Relaxed point defects in Nd2NI3 (C2/m)

Each is one defect in a periodic cell, named by the atoms that it adds and removes. Nearby atoms may have rearranged, and its site needn't be the most stable one. Unless it was free, the lattice is the bulk crystal's, which may come from another functional.

N in place of one I atom (I23N9Nd16, charge -1, atomic moments summing to 0.7 μB), loosely relaxed in r2SCAN+rVV10:
48
Lattice="-9.3302 -6.163 -0.3165 2.6596 -6.163 10.3257 -6.6706 4.1087 10.0092" pbc="T T T"
Nd -3.961 -2.067 2.169
I -0.7 -2.021 2.362
N -3.628 -4.101 3.454
N -3.714 0.002 3.502
I -6.805 -2.073 3.638
I -6.828 -6.149 3.681
Nd -1.609 -4.078 4.599
Nd -1.679 -0.002 4.645
Nd -5.015 -4.137 5.432
Nd -5.089 -0.035 5.415
I -9.233 -8.163 6.073
I -9.276 -4.112 6.054
N -2.931 -3.939 6.526
N -4.816 -6.097 6.551
N -3.056 0.031 6.55
Nd -12.124 -4.111 7.57
I -6.035 -2.095 7.692
I -6.038 2.054 7.666
Nd -2.902 -6.192 7.76
Nd -2.76 -2.03 7.883
I -9.659 -8.226 9.819
I -9.652 -4.121 9.787
I -9.626 0 9.792
I -13.097 -2.067 9.982
I -0.327 -6.159 10.127
I -3.799 -8.191 10.198
I -3.815 -4.149 10.225
I -3.792 0.007 10.293
Nd -10.647 -6.138 12.216
Nd -10.604 -2.051 12.212
I -7.415 -10.271 12.39
I -7.38 -6.203 12.362
I -7.345 -2.063 12.363
Nd -1.326 -4.123 12.498
N -10.387 -8.218 13.513
N -10.305 -4.103 13.497
I -4.14 -4.104 14.015
I -4.141 0.045 14.038
Nd -8.351 -8.226 14.646
Nd -8.264 -4.152 14.633
Nd -11.752 -8.185 15.431
Nd -11.636 -4.017 15.489
I -6.541 -6.234 16.362
I -6.637 -2.052 16.374
N -9.571 -4.313 16.541
N -9.715 -8.265 16.558
I -12.69 -6.12 17.702
Nd -9.399 -6.202 17.887

N in place of one Nd atom (I24N9Nd15, charge +2), loosely relaxed in r2SCAN+rVV10:
48
Lattice="-9.3302 -6.163 -0.3165 2.6596 -6.163 10.3257 -6.6706 4.1087 10.0092" pbc="T T T"
Nd -3.776 -2.379 1.993
I -0.731 -1.987 2.341
N -3.59 -4.162 3.446
I -6.653 -2.077 3.623
I -6.703 -6.167 3.658
N -3.664 -0.016 3.865
Nd -1.49 -4.05 4.576
N -3.387 -0.056 5.013
Nd -4.962 -4.163 5.372
Nd -5.974 -0.016 5.815
I -9.352 -8.032 5.935
I -9.343 -4.226 5.998
N -3.297 -0.09 6.21
N -2.937 -4.156 6.532
I -5.921 -6.186 7.637
Nd -11.916 -3.76 7.642
Nd -2.678 -6.236 7.832
I -5.986 -2.244 7.841
I -5.946 2.238 7.815
Nd -2.59 -2.331 7.897
I -9.418 -8.161 9.699
I -9.532 -0.111 9.683
I -9.461 -4.061 9.773
I -13.017 -1.979 9.975
I -3.56 0.023 10.035
I -0.285 -6.188 10.122
I -3.709 -8.231 10.256
I -3.644 -4.124 10.264
Nd -10.507 -6.084 12.11
Nd -10.523 -2.128 12.166
Nd -1.078 -3.805 12.32
I -7.386 -10.403 12.423
I -7.241 -6.172 12.388
I -7.262 -2.03 12.36
N -10.248 -8.158 13.436
N -10.258 -4.122 13.462
I -3.951 -4.12 13.93
I -4.04 0.01 13.884
Nd -8.182 -8.278 14.575
Nd -8.231 -4.089 14.585
Nd -11.635 -8.164 15.349
Nd -11.682 -4.108 15.361
I -6.491 -2.035 16.342
I -6.483 -6.163 16.37
N -9.616 -8.129 16.533
N -9.612 -4.127 16.507
I -12.643 -6.138 17.612
Nd -9.433 -6.067 17.859

N in place of one Nd atom (I24N9Nd15, charge +4, atomic moments summing to 1.3 μB), loosely relaxed in r2SCAN+rVV10:
48
Lattice="-9.3302 -6.163 -0.3165 2.6596 -6.163 10.3257 -6.6706 4.1087 10.0092" pbc="T T T"
Nd -4.064 -1.788 1.967
I -0.885 -2.203 2.229
N -3.715 0.002 3.385
I -6.336 -6.015 3.634
I -6.76 -2.089 3.62
Nd -1.648 -0.032 4.494
Nd -1.274 -4.103 4.683
Nd -5.063 -0.004 5.352
N -3.358 -3.2 5.498
Nd -5.592 -4.02 5.841
I -9.174 -4.119 5.899
I -9.124 -8.132 5.968
N -3.148 -4.31 6.254
N -2.984 0.089 6.459
Nd -12.008 -4.05 7.463
I -5.937 2.117 7.604
Nd -2.805 -6.206 7.829
Nd -2.757 -1.788 7.778
I -6.144 -6.235 7.935
I -6.098 -1.838 7.874
I -9.511 -8.455 9.58
I -9.557 -4.372 9.568
I -13.015 -2.027 9.858
I -0.291 -6.265 9.987
I -3.703 -4.054 10.094
I -10.158 -0.463 10.145
I -3.821 -8.179 10.165
I -3.767 0.03 10.158
Nd -10.576 -6.593 11.78
I -7.345 -10.337 12.266
I -7.45 -6.065 12.383
Nd -1.275 -4.167 12.379
N -10.351 -3.395 12.372
I -7.411 -2.058 12.484
N -10.347 -4.188 13.175
N -10.318 -8.315 13.334
I -13.259 -6.026 13.572
I -4.143 -4.13 13.916
Nd -8.261 -8.231 14.519
Nd -7.998 -4.095 14.812
Nd -11.699 -8.22 15.282
Nd -11.926 -4.035 15.675
N -9.733 -4.045 16.342
N -9.657 -8.162 16.422
I -6.545 -6.18 16.53
I -6.443 -2.02 16.477
I -12.706 -6.218 17.682
Nd -9.463 -6.246 17.799

N in place of one Nd atom (I24N9Nd15, charge -2), loosely relaxed in r2SCAN+rVV10:
48
Lattice="-9.3302 -6.163 -0.3165 2.6596 -6.163 10.3257 -6.6706 4.1087 10.0092" pbc="T T T"
I -0.572 -2.057 2.205
Nd -3.948 -1.872 2.201
N -3.701 0.208 3.388
I -6.174 -5.982 3.584
I -6.889 -2.039 3.623
N -3.452 -2.61 4.317
Nd -1.711 -0.123 4.51
Nd -1.611 -3.914 4.726
Nd -4.991 -0.107 5.297
Nd -4.956 -3.896 5.523
I -9.246 -4.191 5.867
I -9.098 -8.156 5.976
N -2.989 -0.031 6.497
N -2.943 -4.242 6.664
Nd -12.053 -4.124 7.492
I -5.983 1.973 7.521
I -6.037 -6.152 7.732
I -6.033 -2.025 7.73
Nd -2.714 -2.022 7.797
Nd -2.721 -6.18 7.929
I -9.528 -8.318 9.639
I -9.588 -4.272 9.603
I -13.159 -2.143 9.795
I -9.793 0.048 9.845
I -0.25 -6.156 10.058
I -3.826 -8.219 10.236
I -3.763 -4.072 10.242
I -3.738 -0.066 10.182
Nd -10.578 -6.426 11.981
I -7.33 -10.305 12.312
I -7.355 -6.104 12.315
Nd -1.298 -4.101 12.397
N -10.874 -4.058 12.547
I -7.891 -1.99 12.552
N -10.333 -8.344 13.428
N -10.275 -4.372 13.539
I -4.09 0.036 13.939
I -4.164 -4.115 13.969
Nd -8.312 -8.221 14.567
Nd -8.209 -4.144 14.803
Nd -11.679 -8.212 15.315
Nd -11.773 -4.081 15.586
I -6.584 -6.241 16.424
I -6.515 -2.059 16.403
N -9.664 -8.259 16.49
N -9.717 -4.072 16.544
I -12.709 -6.19 17.642
Nd -9.454 -6.276 17.901

N in place of one Nd atom (I24N9Nd15, charge -4), loosely relaxed in r2SCAN+rVV10:
48
Lattice="-9.3302 -6.163 -0.3165 2.6596 -6.163 10.3257 -6.6706 4.1087 10.0092" pbc="T T T"
Nd -3.909 -2.019 2.098
I -0.598 -1.997 2.245
I -6.295 -6.199 3.399
N -3.693 0.09 3.372
I -6.794 -2.119 3.605
N -3.501 -3.368 3.805
Nd -1.675 0.043 4.49
Nd -1.557 -4.053 4.641
Nd -5.044 -0.003 5.263
Nd -4.886 -4.14 5.386
I -9.177 -8.064 5.908
I -9.318 -3.985 5.856
N -3.027 0.066 6.404
N -2.896 -3.922 6.635
Nd -12.127 -4.003 7.412
I -6.025 2.105 7.442
I -6 -2.043 7.537
I -6.104 -6.154 7.695
Nd -2.743 -5.996 7.795
Nd -2.715 -1.937 7.792
I -9.589 -8.275 9.615
I -13.199 -1.968 9.637
I -9.729 0.083 9.636
I -9.806 -4.208 9.696
I -0.221 -6.112 9.996
I -3.876 0.063 10.116
I -3.769 -8.129 10.188
I -3.821 -3.978 10.206
Nd -10.66 -6.373 12.12
I -7.311 -6.147 12.084
I -7.37 -10.21 12.285
Nd -1.342 -4.177 12.333
I -7.688 -2.05 12.36
N -10.425 -8.427 13.315
I -4.294 0.012 13.794
I -4.168 -4.117 13.913
N -10.183 -5.58 14.202
Nd -8.443 -8.028 14.461
Nd -8.339 -4.193 14.555
Nd -11.739 -8.072 15.231
Nd -11.712 -4.193 15.333
N -9.868 -2.807 15.654
I -6.583 -6.131 16.274
I -6.458 -2.085 16.319
N -9.743 -8.163 16.392
N -9.65 -3.941 16.612
I -12.76 -6.099 17.579
Nd -9.479 -6.058 17.74

N in place of one Nd atom (I24N9Nd15, charge -6), loosely relaxed in r2SCAN+rVV10:
48
Lattice="-9.3302 -6.163 -0.3165 2.6596 -6.163 10.3257 -6.6706 4.1087 10.0092" pbc="T T T"
Nd -3.938 -1.924 2.126
N -3.7 0.149 3.31
I -6.637 -6.127 3.494
I -6.886 -2.17 3.576
N -3.494 -2.83 4.108
Nd -1.706 -0.137 4.461
Nd -1.75 -4.235 4.643
N -3.282 -6.134 5.067
Nd -5.001 -0.182 5.22
Nd -4.834 -4.231 5.369
I -9.35 -4.096 5.823
I -9.2 -8.21 5.905
N -3.027 0.022 6.379
N -2.905 -3.955 6.779
Nd -12.149 -4.095 7.373
I -6.025 1.976 7.424
Nd -2.786 -6.173 7.599
I -6.038 -2.11 7.58
I -6.121 -6.135 7.759
Nd -2.693 -2.015 7.801
I -9.546 -8.263 9.635
I -9.781 -4.17 9.643
I -13.284 -2.135 9.703
I -9.754 -0.017 9.81
I -0.279 -6.126 9.951
I -3.846 0.006 10.136
I -3.781 -8.166 10.209
I -3.757 -4.056 10.217
Nd -10.641 -6.268 12.117
I -7.283 -6.118 12.171
I -7.283 2.021 12.158
I -7.391 -10.257 12.288
Nd -1.322 -4.106 12.335
I -7.34 -2.063 12.262
N -10.409 -8.338 13.326
I -4.118 -4.168 13.932
I -4.204 0.085 13.863
N -10.188 -5.226 13.99
Nd -8.417 -8.074 14.478
Nd -8.433 -3.942 14.636
Nd -11.746 -8.124 15.244
Nd -11.527 -3.962 15.344
I -6.601 -6.148 16.274
N -9.745 -8.25 16.376
I -6.372 -2.039 16.381
N -9.611 -4.266 16.75
I -12.701 -6.09 17.546
Nd -9.427 -6.188 17.859

N in place of one Nd atom (I24N9Nd15, charge +3, atomic moments summing to 0.7 μB), loosely relaxed in r2SCAN+rVV10:
48
Lattice="-9.3302 -6.163 -0.3165 2.6596 -6.163 10.3257 -6.6706 4.1087 10.0092" pbc="T T T"
Nd -3.862 -2.344 2.04
I -0.718 -1.913 2.418
N -3.601 -4.137 3.463
I -6.681 -6.175 3.65
I -6.719 -2.103 3.659
N -3.687 -0.095 3.812
Nd -1.519 -4.061 4.603
N -3.421 -0.142 4.963
Nd -4.983 -4.155 5.392
Nd -6.009 -0.028 5.84
I -9.325 -8.028 5.924
I -9.402 -4.328 5.95
N -3.33 -0.176 6.158
N -2.946 -4.154 6.547
I -5.919 -6.198 7.625
Nd -11.918 -3.735 7.653
Nd -2.67 -6.233 7.848
I -5.923 2.249 7.821
I -6.008 -2.251 7.867
Nd -2.624 -2.328 7.908
I -9.388 -8.165 9.658
I -9.434 -4.02 9.744
I -9.475 -0.029 9.746
I -12.989 -1.94 9.975
I -3.532 0.04 10.034
I -0.283 -6.199 10.146
I -3.736 -8.225 10.273
I -3.658 -4.109 10.257
Nd -10.479 -6.065 12.099
Nd -10.502 -2.107 12.158
Nd -1.113 -3.799 12.297
I -7.375 -10.433 12.386
I -7.223 -6.177 12.371
I -7.245 -2.006 12.368
N -10.237 -8.162 13.414
N -10.221 -4.108 13.446
I -13.345 -6.149 13.555
I -3.958 -4.136 13.948
Nd -8.188 -8.281 14.572
Nd -8.195 -4.095 14.584
Nd -11.636 -8.158 15.341
Nd -11.654 -4.114 15.351
I -6.496 -6.186 16.406
I -6.484 -2.031 16.353
N -9.607 -8.113 16.522
N -9.586 -4.114 16.5
I -12.628 -6.139 17.6
Nd -9.421 -6.043 17.857

N in place of one Nd atom (I24N9Nd15, charge +5, atomic moments summing to 0.6 μB), relaxed in r2SCAN+rVV10:
48
Lattice="-9.3302 -6.163 -0.3165 2.6596 -6.163 10.3257 -6.6706 4.1087 10.0092" pbc="T T T"
Nd -4.093 -1.722 2.007
I -0.952 -2.239 2.17
N -3.732 0.028 3.4
I -6.373 -6.007 3.632
I -6.781 -2.068 3.636
Nd -1.645 -0.033 4.481
Nd -1.273 -4.096 4.685
Nd -5.074 0.022 5.372
N -3.352 -3.198 5.512
Nd -5.593 -4.008 5.845
I -9.107 -8.113 5.94
I -9.155 -4.121 5.877
N -3.146 -4.313 6.256
N -2.972 0.113 6.447
Nd -11.968 -4.066 7.414
I -5.871 2.186 7.677
Nd -2.803 -6.202 7.823
Nd -2.745 -1.776 7.78
I -6.125 -6.24 7.922
I -6.082 -1.827 7.883
I -9.533 -4.393 9.548
I -9.504 -8.455 9.559
I -12.883 -1.929 9.922
I -0.309 -6.283 9.972
I -3.78 -8.223 10.141
I -3.707 -4.042 10.091
I -3.747 0.09 10.147
I -10.441 -0.795 10.474
Nd -10.569 -6.604 11.764
I -7.329 -10.347 12.256
I -7.429 -6.064 12.368
Nd -1.28 -4.149 12.366
N -10.374 -3.47 12.405
I -7.465 -2.051 12.41
N -10.367 -4.246 13.225
N -10.309 -8.317 13.323
I -13.272 -6.025 13.562
I -4.153 -4.124 13.923
Nd -8.245 -8.221 14.495
Nd -7.96 -4.091 14.79
Nd -11.694 -8.202 15.266
Nd -11.936 -4.035 15.652
N -9.719 -4.074 16.307
N -9.646 -8.134 16.402
I -6.431 -2.01 16.463
I -6.514 -6.168 16.57
I -12.697 -6.215 17.674
Nd -9.467 -6.178 17.683

N in place of one Nd atom (I24N9Nd15, charge -1, atomic moments summing to 0.6 μB), loosely relaxed in r2SCAN+rVV10:
48
Lattice="-9.3302 -6.163 -0.3165 2.6596 -6.163 10.3257 -6.6706 4.1087 10.0092" pbc="T T T"
I -0.578 -2.068 2.213
Nd -3.964 -1.876 2.2
N -3.718 0.213 3.387
I -6.167 -5.981 3.577
I -6.914 -2.046 3.607
N -3.468 -2.589 4.335
Nd -1.725 -0.132 4.505
Nd -1.632 -3.91 4.715
Nd -5.006 -0.12 5.296
Nd -4.973 -3.891 5.526
I -9.256 -4.205 5.873
I -9.113 -8.16 5.958
N -3.001 -0.027 6.499
N -2.956 -4.251 6.663
Nd -12.061 -4.141 7.489
I -5.993 1.972 7.522
I -6.043 -2.032 7.733
I -6.044 -6.136 7.756
Nd -2.727 -2.025 7.789
Nd -2.721 -6.169 7.931
I -9.526 -8.342 9.626
I -9.591 -4.284 9.599
I -13.165 -2.165 9.783
I -9.802 0.023 9.871
I -0.263 -6.157 10.062
I -3.839 -8.229 10.231
I -3.757 -4.083 10.239
I -3.768 -0.089 10.184
Nd -10.608 -6.476 11.899
I -7.342 -10.313 12.31
I -7.417 -6.09 12.363
Nd -1.302 -4.111 12.391
N -10.825 -4.01 12.551
I -7.813 -1.991 12.567
N -10.34 -8.28 13.399
N -10.19 -4.357 13.484
I -13.338 -6.091 13.635
I -4.18 -4.114 13.967
Nd -8.293 -8.251 14.562
Nd -8.093 -4.098 14.844
Nd -11.695 -8.24 15.328
Nd -11.801 -4.041 15.625
I -6.491 -2.009 16.438
N -9.671 -8.233 16.469
I -6.581 -6.255 16.451
N -9.705 -4.097 16.476
I -12.699 -6.191 17.649
Nd -9.445 -6.292 17.939

N in place of one Nd atom (I24N9Nd15, charge -3, atomic moments summing to 0.7 μB), loosely relaxed in r2SCAN+rVV10:
48
Lattice="-9.3302 -6.163 -0.3165 2.6596 -6.163 10.3257 -6.6706 4.1087 10.0092" pbc="T T T"
Nd -3.921 -1.944 2.074
I -0.573 -1.989 2.171
I -5.935 -6.181 3.306
N -3.721 0.137 3.323
I -6.835 -2.126 3.543
N -3.457 -3.031 3.97
Nd -1.706 0.003 4.442
Nd -1.537 -3.953 4.648
Nd -5.056 -0.037 5.221
Nd -4.895 -4.029 5.394
I -9.324 -4.032 5.827
I -9.137 -8.04 5.912
N -3.04 0.032 6.378
N -2.871 -3.976 6.657
Nd -12.134 -4.059 7.394
I -6.037 2.053 7.423
I -6.038 -6.131 7.644
I -6.024 -2.028 7.551
Nd -2.722 -1.913 7.772
Nd -2.659 -5.912 7.875
I -9.597 -8.238 9.617
I -9.817 -4.207 9.649
I -9.785 0.094 9.636
I -13.232 -2.033 9.66
I -0.179 -6.079 9.982
I -3.793 -8.118 10.137
I -3.855 0.026 10.11
I -3.832 -3.979 10.199
I -7.318 -6.113 12.081
Nd -10.636 -6.348 12.151
I -7.398 -10.191 12.252
Nd -1.349 -4.132 12.307
I -7.925 -2.027 12.409
N -10.429 -8.395 13.299
I -4.291 0.019 13.783
I -4.182 -4.109 13.888
N -10.136 -5.618 14.316
Nd -8.434 -8.046 14.465
Nd -8.273 -4.236 14.549
Nd -11.743 -8.101 15.229
Nd -11.766 -4.267 15.371
N -9.879 -2.951 15.784
I -6.572 -6.17 16.286
I -6.496 -2.1 16.305
N -9.742 -8.218 16.393
N -9.709 -3.988 16.68
I -12.805 -6.171 17.608
Nd -9.518 -6.205 17.758

N in place of one Nd atom (I24N9Nd15, charge -5, atomic moments summing to 0.7 μB), loosely relaxed in r2SCAN+rVV10:
48
Lattice="-9.3302 -6.163 -0.3165 2.6596 -6.163 10.3257 -6.6706 4.1087 10.0092" pbc="T T T"
Nd -3.953 -1.904 2.145
N -3.728 0.164 3.311
I -6.541 -6.135 3.445
I -6.895 -2.165 3.588
N -3.47 -2.752 4.174
Nd -1.738 -0.155 4.459
Nd -1.709 -4.184 4.594
N -3.304 -6.068 4.909
Nd -5.023 -0.167 5.229
Nd -4.862 -4.191 5.345
I -9.349 -4.131 5.814
I -9.209 -8.213 5.906
N -3.043 -0.013 6.395
N -2.902 -4.124 6.744
Nd -12.142 -4.101 7.382
I -6.026 1.983 7.418
I -6.039 -2.13 7.581
I -6.08 -6.135 7.723
Nd -2.733 -2.072 7.739
Nd -2.732 -6.202 7.804
I -9.591 -8.262 9.614
I -9.77 -4.163 9.652
I -13.275 -2.121 9.677
I -9.777 0.004 9.807
I -0.265 -6.136 9.987
I -3.808 -0.04 10.106
I -3.812 -8.203 10.242
I -3.779 -4.068 10.206
Nd -10.619 -6.259 12.119
I -7.291 2.024 12.148
I -7.281 -6.117 12.182
I -7.392 -10.269 12.29
Nd -1.331 -4.085 12.341
I -7.408 -2.064 12.265
N -10.4 -8.319 13.325
I -4.195 0.093 13.852
N -10.165 -5.233 14.032
I -4.138 -4.14 13.95
Nd -8.402 -8.088 14.483
Nd -8.381 -3.993 14.644
Nd -11.735 -8.114 15.242
Nd -11.536 -3.994 15.357
I -6.595 -6.153 16.294
N -9.734 -8.23 16.384
I -6.411 -2.022 16.384
N -9.597 -4.161 16.756
I -12.705 -6.079 17.535
Nd -9.438 -6.171 17.844

I in place of one N atom (I25N7Nd16, charge +2), relaxed in r2SCAN+rVV10:
48
Lattice="-9.3302 -6.163 -0.3165 2.6596 -6.163 10.3257 -6.6706 4.1087 10.0092" pbc="T T T"
Nd -3.944 -2.148 2.094
N -3.681 -4.103 3.497
I -6.841 -2.179 3.548
N -3.649 -0.001 3.475
I -6.807 -6.187 3.688
Nd -1.39 -0.014 4.076
Nd -1.63 -4.148 4.629
Nd -5.382 0 5.06
Nd -5.058 -4.156 5.422
I -9.269 -4.097 5.954
I 0.033 -2.068 6.263
N -3.006 -4.282 6.585
I -2.854 0.02 6.75
I -5.911 -2.045 7.596
I -5.885 2.051 7.611
I -6.03 -6.206 7.659
Nd -2.749 -6.323 7.859
Nd -11.985 -3.488 7.895
Nd -2.697 -2.656 8.178
I -9.637 -0.049 9.745
I -9.548 -8.234 9.776
I -9.513 -4.068 9.808
I -0.306 -6.167 10.085
I -13.222 -1.825 10.108
I -3.788 -8.214 10.27
I -3.69 0.016 10.311
I -3.891 -4.338 10.387
I -7.296 -10.138 12.167
Nd -10.607 -6.143 12.165
Nd -10.61 -2.071 12.184
I -7.302 1.894 12.154
I -7.35 -6.156 12.352
I -7.363 -2.037 12.361
Nd -1.276 -4.034 12.453
N -10.318 -8.24 13.515
N -10.352 -4.102 13.476
I -4.175 -3.95 13.933
I -4.102 -0.017 14.007
Nd -8.278 -8.176 14.64
Nd -8.295 -4.103 14.588
Nd -11.694 -8.17 15.442
Nd -11.748 -4.124 15.391
I -6.504 -6.119 16.336
I -6.576 -2.075 16.37
N -9.682 -4.118 16.508
N -9.634 -8.033 16.606
I -12.687 -6.142 17.68
Nd -9.414 -6.002 17.875

I in place of one Nd atom (I25N8Nd15, charge +2), loosely relaxed in r2SCAN+rVV10:
48
Lattice="-9.3302 -6.163 -0.3165 2.6596 -6.163 10.3257 -6.6706 4.1087 10.0092" pbc="T T T"
Nd -3.899 -2.223 2.089
I -0.693 -1.957 2.374
N -3.62 -4.105 3.475
I -6.759 -2.107 3.625
N -3.801 -0.016 3.629
I -6.701 -6.182 3.659
Nd -1.561 -4.055 4.621
I -2.203 0.002 4.743
Nd -5.008 -4.142 5.396
Nd -5.457 -0.006 5.525
I -9.262 -8.098 6.038
I -9.256 -4.215 6.023
N -2.966 -4.107 6.549
N -3.155 0.008 6.456
Nd -12.011 -3.941 7.603
I -5.94 -6.183 7.66
I -5.99 -2.129 7.728
I -5.976 2.113 7.726
Nd -2.7 -6.206 7.861
Nd -2.694 -2.211 7.913
I -9.536 -8.233 9.754
I -9.533 -4.088 9.771
I -9.547 -0.01 9.759
I -13.019 -2.023 9.934
I -0.297 -6.177 10.132
I -3.72 -4.103 10.25
I -3.666 0.014 10.171
I -3.723 -8.243 10.254
Nd -10.543 -6.119 12.145
Nd -10.536 -2.093 12.171
I -7.364 -10.361 12.371
I -7.303 -6.2 12.368
Nd -1.232 -3.953 12.414
I -7.295 -1.995 12.374
N -10.301 -8.221 13.473
N -10.262 -4.115 13.484
I -13.39 -6.141 13.639
I -4.09 -4.075 13.939
Nd -8.243 -8.272 14.614
Nd -8.22 -4.096 14.619
Nd -11.685 -8.199 15.399
Nd -11.66 -4.108 15.395
I -6.496 -6.196 16.355
I -6.52 -2.017 16.378
N -9.637 -8.205 16.545
N -9.605 -4.122 16.537
I -12.63 -6.152 17.648
Nd -9.375 -6.12 17.867

I in place of one Nd atom (I25N8Nd15, charge +4), relaxed in r2SCAN+rVV10:
48
Lattice="-9.3302 -6.163 -0.3165 2.6596 -6.163 10.3257 -6.6706 4.1087 10.0092" pbc="T T T"
Nd -3.943 -1.94 1.956
I -0.712 -2.156 2.339
N -3.71 -0.065 3.363
N -3.614 -3.887 3.472
I -6.711 -6.185 3.582
I -6.696 -2.276 3.597
Nd -1.65 -0.047 4.515
Nd -1.486 -4.139 4.772
Nd -5.136 -0.11 5.268
Nd -5.018 -4.216 5.56
I -9.141 -8.158 5.957
I -9.304 -4.148 6.068
N -3.078 -0.096 6.396
N -2.941 -4.099 6.556
Nd -12.208 -4.266 7.31
I -6.035 -2.148 7.613
I -6.064 1.95 7.552
I -5.977 -6.207 7.81
Nd -2.756 -2.055 7.81
Nd -2.642 -6.171 7.918
I -9.506 -8.394 9.552
I -9.614 -0.032 9.691
I -12.84 -2.323 9.867
I -0.154 -6.204 9.991
I -3.957 -0.134 10.125
I -3.715 -8.336 10.171
I -3.724 -4.175 10.203
I -10.398 -3.807 10.194
Nd -10.835 -6.824 11.807
I -7.313 -1.987 12.222
I -7.344 -10.296 12.297
I -7.892 -5.883 12.273
Nd -1.292 -4.31 12.374
I -10.351 -1.547 12.796
N -10.435 -8.421 13.345
I -13.204 -5.954 13.671
I -4.208 -4.192 13.861
Nd -8.362 -8.268 14.517
N -10.033 -2.465 14.464
Nd -8.082 -3.952 14.81
Nd -11.796 -8.295 15.323
Nd -11.661 -3.994 15.648
I -6.529 -6.291 16.226
N -9.734 -8.33 16.391
I -6.373 -1.993 16.404
N -9.573 -4.245 16.546
I -12.571 -6.282 17.75
Nd -9.323 -6.272 17.777

I in place of one Nd atom (I25N8Nd15, charge -2), loosely relaxed in r2SCAN+rVV10:
48
Lattice="-9.3302 -6.163 -0.3165 2.6596 -6.163 10.3257 -6.6706 4.1087 10.0092" pbc="T T T"
Nd -3.914 -2.025 2.072
I -0.681 -2.093 2.31
N -3.59 0.02 3.44
N -3.664 -3.848 3.528
I -6.768 -2.045 3.632
I -7.263 -6.172 3.782
Nd -1.621 -4.178 4.553
Nd -1.53 -0.019 4.6
Nd -5.085 -4.164 5.345
Nd -4.958 -0.038 5.346
I -9.292 -4.021 6.042
I 0.057 -2.176 6.353
N -3.032 -4.144 6.5
N -2.953 -0.043 6.5
Nd -12.085 -4.076 7.556
I -6.01 -2.089 7.596
I -6.001 2.006 7.573
I -6.022 -6.158 7.684
Nd -2.764 -6.173 7.796
Nd -2.76 -2.09 7.807
I -9.614 -8.243 9.723
I -9.673 -4.158 9.723
I -9.658 0.064 9.682
I -13.15 -2.049 9.814
I -0.263 -6.112 10.042
I -3.771 -8.181 10.219
I -3.726 -4.125 10.237
I -3.79 -0.045 10.199
Nd -10.634 -6.192 12.077
I -7.352 -10.237 12.331
I -7.358 -6.153 12.308
I -6.839 -2.078 12.359
Nd -1.239 -4.122 12.459
I -10.398 -2.081 13.21
N -10.348 -8.23 13.441
N -10.341 -4.347 13.524
I -4.047 -4.15 13.977
I -4.097 -0.001 13.976
Nd -8.323 -8.188 14.584
Nd -8.283 -4.067 14.573
Nd -11.711 -8.209 15.362
Nd -11.751 -4.064 15.383
I -6.597 -6.125 16.279
I -6.564 -2.079 16.377
N -9.692 -8.2 16.494
N -9.692 -4.103 16.507
I -12.7 -6.135 17.61
Nd -9.43 -6.164 17.858

I in place of one Nd atom (I25N8Nd15, charge -4), relaxed in r2SCAN+rVV10:
48
Lattice="-9.3302 -6.163 -0.3165 2.6596 -6.163 10.3257 -6.6706 4.1087 10.0092" pbc="T T T"
I -0.639 -2.098 2.179
Nd -3.891 -1.848 2.153
N -3.582 0.176 3.324
I -6.887 -2.085 3.551
I -7.242 -6.148 3.811
N -3.535 -2.647 4.262
Nd -1.563 -0.061 4.516
Nd -1.714 -4.029 4.588
Nd -4.886 -0.177 5.213
Nd -5.031 -4.041 5.372
I -9.361 -3.975 5.96
I 0.084 -2.145 6.319
N -2.942 -0.01 6.442
N -3.013 -4.236 6.582
I -5.991 1.989 7.434
Nd -12.124 -4.089 7.462
I -6.05 -2.085 7.606
I -6.019 -6.181 7.653
Nd -2.765 -2.093 7.707
Nd -2.713 -6.178 7.863
I -9.609 -8.238 9.628
I -9.755 -4.168 9.769
I -13.194 -2.064 9.773
I -9.756 0.02 9.776
I -0.186 -6.127 9.982
I -3.791 -0.078 10.104
I -3.775 -8.2 10.22
I -3.768 -4.076 10.199
Nd -10.598 -6.354 12.158
I -7.275 -6.132 12.162
I -7.363 -10.195 12.304
Nd -1.276 -4.115 12.332
I -6.934 -2.09 12.358
N -10.391 -8.389 13.325
I -10.426 -2.089 13.29
I -4.166 0.108 13.836
I -4.06 -4.195 13.953
N -10.096 -5.625 14.273
Nd -8.427 -8.041 14.517
Nd -8.303 -4.212 14.62
Nd -11.703 -8.111 15.247
Nd -11.612 -4.219 15.391
I -6.538 -2.047 16.301
N -9.738 -8.213 16.45
I -6.56 -6.154 16.351
N -9.635 -4.02 16.612
I -12.728 -6.144 17.616
Nd -9.451 -6.167 17.801

I in place of one Nd atom (I25N8Nd15, charge +1, atomic moments summing to 0.7 μB), loosely relaxed in r2SCAN+rVV10:
48
Lattice="-9.3302 -6.163 -0.3165 2.6596 -6.163 10.3257 -6.6706 4.1087 10.0092" pbc="T T T"
Nd -3.878 -2.199 2.108
I -0.677 -1.998 2.317
N -3.624 -4.099 3.475
I -6.769 -2.114 3.624
N -3.861 -0.007 3.606
I -6.707 -6.181 3.664
Nd -1.553 -4.029 4.61
I -2.262 0.021 4.762
Nd -5.01 -4.129 5.392
Nd -5.456 -0.01 5.528
I -9.227 -8.133 6.058
I -9.216 -4.182 6.06
N -2.972 -4.103 6.539
N -3.205 0.005 6.512
Nd -11.998 -3.969 7.585
I -5.934 -6.18 7.662
I -5.993 -2.131 7.73
I -5.988 2.123 7.734
Nd -2.698 -6.192 7.856
Nd -2.683 -2.186 7.886
I -9.561 -0.024 9.745
I -9.556 -8.219 9.763
I -9.545 -4.097 9.791
I -13.011 -2.039 9.932
I -0.292 -6.179 10.114
I -3.669 0.013 10.182
I -3.696 -8.238 10.252
I -3.7 -4.098 10.252
Nd -10.542 -6.131 12.162
Nd -10.544 -2.083 12.173
I -7.345 -10.327 12.319
I -7.301 -6.182 12.374
Nd -1.213 -3.977 12.43
I -7.303 -2.012 12.376
N -10.293 -8.232 13.479
N -10.272 -4.109 13.486
I -4.099 -4.059 13.946
I -4.058 0.009 13.962
Nd -8.22 -8.288 14.606
Nd -8.233 -4.106 14.618
Nd -11.667 -8.192 15.4
Nd -11.666 -4.123 15.398
I -6.487 -6.189 16.348
I -6.538 -2.015 16.357
N -9.626 -8.22 16.542
N -9.612 -4.116 16.539
I -12.62 -6.165 17.661
Nd -9.372 -6.131 17.853
